Relaxed structures: P63/mmc Lu(0001) on Fm-3m TiC(100)

7 cells of Lu(0001) on 8 of TiC(100), with [1-100] along [011]; the film is strained by +0.9% and −0.1% in the plane and −0.2% along its normal. The learned potential PET-MAD placed the film on the substrate, for up to three pairs of terminations. DFT then relaxed up to 6 Å on each side of the interface, with the rest of the substrate held and the rest of the film rigid, and the same atoms of each slab alone.

The interface (C48Lu35Ti48), relaxed in r2SCAN+rVV10:
131
Lattice="-6.1178 0 0 -3.0589 -12.2356 0 0 0 38.4" pbc="T T F"
C -6.119 -9.177 7.243
C -3.06 -9.177 7.243
C -6.119 -6.118 7.243
C -3.06 -6.118 7.243
C -6.119 -3.059 7.243
C -3.06 -3.059 7.243
C -3.06 0 7.243
C -0.001 0 7.243
Ti -7.649 -10.706 7.344
Ti -4.59 -10.706 7.344
Ti -7.649 -7.647 7.344
Ti -4.59 -7.647 7.344
Ti -4.59 -4.588 7.344
Ti -1.531 -4.588 7.344
Ti -4.59 -1.529 7.344
Ti -1.531 -1.529 7.344
Ti -6.119 -12.234 9.433
Ti -3.06 -12.234 9.433
C -7.649 -10.707 9.417
C -4.59 -10.707 9.417
Ti -6.119 -9.175 9.433
Ti -3.06 -9.175 9.433
C -7.649 -7.648 9.417
C -4.59 -7.648 9.417
Ti -6.119 -6.116 9.433
Ti -3.06 -6.116 9.433
C -4.59 -4.589 9.417
C -1.531 -4.589 9.417
Ti -6.119 -3.057 9.433
Ti -3.06 -3.057 9.433
C -4.59 -1.53 9.417
C -1.531 -1.53 9.417
Ti -7.648 -10.704 11.578
Ti -4.589 -10.704 11.578
C -6.118 -9.178 11.57
C -3.059 -9.178 11.57
Ti -7.648 -7.645 11.578
Ti -4.589 -7.645 11.578
C -6.118 -6.119 11.57
C -3.059 -6.119 11.57
Ti -4.589 -4.586 11.578
Ti -1.531 -4.586 11.578
C -6.118 -3.06 11.57
C -3.059 -3.06 11.57
Ti -4.589 -1.527 11.578
Ti -1.531 -1.527 11.578
C -3.059 -0.001 11.57
C 0 -0.001 11.57
C -4.589 -10.703 13.738
Ti -6.113 -9.176 13.718
Ti -3.066 -9.175 13.717
C -4.589 -7.648 13.739
Ti -6.115 -6.114 13.723
Ti -3.064 -6.114 13.722
C -4.589 -4.591 13.746
Ti -6.119 -3.058 13.727
Ti -3.059 -3.059 13.727
C -4.589 -1.533 13.75
C -1.53 -1.524 13.746
Ti -3.056 -0.003 13.722
Ti -0.005 -0.002 13.722
C -7.648 -10.707 13.751
C -7.648 -7.644 13.751
C -1.53 -4.582 13.75
Ti -7.647 -10.704 15.837
Ti -7.647 -7.648 15.839
C -9.169 -12.233 15.92
C -6.129 -12.234 15.917
Ti -4.593 -10.711 15.858
C -6.133 -9.176 15.915
C -3.048 -9.176 15.918
Ti -4.592 -7.639 15.859
C -6.128 -6.117 15.918
C -3.051 -6.118 15.92
Ti -4.59 -4.577 15.867
Ti -1.529 -4.593 15.863
C -6.119 -3.057 15.921
C -3.06 -3.059 15.921
Ti -4.589 -1.523 15.861
Ti -1.531 -1.539 15.867
Ti -3.093 -9.177 17.942
Ti -6.105 -12.232 17.959
Ti -3.08 -12.223 17.955
Ti -6.094 -9.175 17.953
Ti -6.105 -6.118 17.961
Ti -3.078 -6.13 17.957
Ti -6.12 -3.05 17.965
Ti -3.06 -3.063 17.966
C -4.592 -10.698 18.081
C -4.59 -7.653 18.083
C -4.588 -4.601 18.148
C -1.53 -1.513 18.144
C -1.529 -4.573 18.225
C -4.588 -1.542 18.229
C -7.644 -10.71 18.362
C -7.644 -7.64 18.355
Lu -4.676 -10.868 20.425
Lu -7.7 -9.152 20.442
Lu -4.676 -7.46 20.426
Lu -1.577 -5.494 20.464
Lu -4.647 -4.062 20.463
Lu -1.586 -2.032 20.463
Lu -4.635 -0.59 20.461
Lu -8.817 -10.928 23.238
Lu -5.748 -9.161 23.208
Lu -2.702 -7.391 23.24
Lu -5.762 -5.694 23.225
Lu -2.71 -3.878 23.237
Lu -5.768 -2.208 23.235
Lu -2.702 -0.393 23.227
Lu -4.712 -10.91 25.933
Lu -7.771 -9.162 25.933
Lu -4.712 -7.414 25.933
Lu -1.653 -5.666 25.933
Lu -4.712 -3.918 25.933
Lu -1.653 -2.17 25.933
Lu -4.712 -0.422 25.933
Lu -8.802 -10.913 28.64
Lu -5.743 -9.165 28.64
Lu -2.684 -7.417 28.64
Lu -5.743 -5.669 28.64
Lu -2.684 -3.921 28.64
Lu -5.743 -2.173 28.64
Lu -2.684 -0.425 28.64
Lu -4.716 -10.919 31.259
Lu -7.775 -9.171 31.259
Lu -4.716 -7.423 31.259
Lu -1.657 -5.675 31.259
Lu -4.716 -3.927 31.259
Lu -1.657 -2.179 31.259
Lu -4.716 -0.431 31.259

The strained slab of P63/mmc Lu(0001) alone (Lu35), relaxed in r2SCAN+rVV10:
35
Lattice="-6.1178 0 0 -3.0589 -12.2356 0 0 0 24" pbc="T T F"
Lu -4.711 -10.888 6.607
Lu -7.771 -9.14 6.609
Lu -4.711 -7.392 6.605
Lu -1.653 -5.644 6.608
Lu -4.712 -3.897 6.606
Lu -1.653 -2.148 6.606
Lu -4.712 -0.4 6.609
Lu -8.806 -10.887 9.282
Lu -5.747 -9.139 9.28
Lu -2.689 -7.391 9.282
Lu -5.747 -5.644 9.28
Lu -2.689 -3.895 9.281
Lu -5.748 -2.148 9.281
Lu -2.688 -0.399 9.281
Lu -4.716 -10.886 12.004
Lu -7.775 -9.139 12.004
Lu -4.716 -7.391 12.004
Lu -1.657 -5.643 12.004
Lu -4.716 -3.895 12.004
Lu -1.657 -2.147 12.004
Lu -4.716 -0.399 12.004
Lu -8.806 -10.889 14.711
Lu -5.747 -9.142 14.711
Lu -2.688 -7.394 14.711
Lu -5.747 -5.646 14.711
Lu -2.688 -3.898 14.711
Lu -5.747 -2.15 14.711
Lu -2.688 -0.402 14.711
Lu -4.72 -10.896 17.33
Lu -7.779 -9.148 17.33
Lu -4.72 -7.4 17.33
Lu -1.661 -5.652 17.33
Lu -4.72 -3.904 17.33
Lu -1.661 -2.156 17.33
Lu -4.72 -0.408 17.33
